Relaxed surfaces of DyHg6 (P4/mmm)

Miller indices refer to the conventional cell with roughly a = 4.9 Å, c = 7.6 Å. A slab's termination, or an adsorbate's site, needn't be the most stable one. Unless it was free, the lattice is the bulk crystal's, which may come from another functional.

A (001) slab (6 Dy and 36 Hg atoms), relaxed in r2SCAN with the first 24 atoms held:
42
Lattice="6.9424 0 0 0 6.9424 0 0 0 36.9224" pbc="T T F"
Hg 1.736 1.736 13.226
Hg 5.207 1.736 13.226
Hg 1.736 5.207 13.226
Hg 5.207 5.207 13.226
Hg 0 0 14.864
Hg 3.471 3.471 14.864
Hg 1.736 1.736 16.502
Hg 5.207 1.736 16.502
Hg 1.736 5.207 16.502
Hg 5.207 5.207 16.502
Dy 0 0 18.461
Hg 3.471 0 18.461
Hg 0 3.471 18.461
Dy 3.471 3.471 18.461
Hg 1.736 1.736 20.42
Hg 5.207 1.736 20.42
Hg 1.736 5.207 20.42
Hg 5.207 5.207 20.42
Hg 0 0 22.058
Hg 3.471 3.471 22.058
Hg 1.736 1.736 23.696
Hg 5.207 1.736 23.696
Hg 1.736 5.207 23.696
Hg 5.207 5.207 23.696
Hg 0 0 8.088
Hg 1.909 1.909 9.234
Hg 5.033 1.909 9.234
Hg 1.909 5.033 9.234
Hg 5.033 5.033 9.234
Dy 0 0 11.213
Hg 3.471 0 11.296
Hg 0 3.471 11.296
Dy 3.471 3.471 11.374
Dy 0 0 25.549
Hg 3.471 0 25.627
Hg 0 3.471 25.627
Dy 3.471 3.471 25.71
Hg 1.562 1.562 27.689
Hg 5.38 1.562 27.689
Hg 1.562 5.38 27.689
Hg 5.38 5.38 27.689
Hg 3.471 3.471 28.834

A (101) slab (4 Dy and 24 Hg atoms), relaxed in r2SCAN with the first 10 atoms held:
28
Lattice="4.909 0 0 0 8.7094 0 0 0 30.6365" pbc="T T F"
Hg 2.455 1.557 12.648
Hg 0 6.177 12.829
Dy 0 3.176 13.752
Hg 0 0.174 14.676
Hg 2.455 4.794 14.857
Hg 2.455 1.792 15.78
Hg 0 6.147 15.78
Hg 2.455 7.5 16.703
Hg 0 3.41 16.884
Dy 0 0.409 17.807
Hg 0 3.737 7.679
Hg 2.455 5.678 7.896
Hg 0 8.463 8.109
Hg 2.455 1.729 8.527
Dy 0 5.947 9.839
Hg 0 2.87 10.572
Hg 2.455 7.699 10.617
Hg 2.455 4.577 11.51
Hg 0 0.179 11.661
Hg 0 5.976 18.608
Hg 2.455 1.917 19.094
Hg 2.455 7.55 19.68
Hg 0 3.347 20.002
Hg 2.455 4.559 21.112
Hg 0 0.684 21.232
Dy 0 6.376 21.517
Hg 2.455 7.981 22.785
Hg 0 4.179 23.637
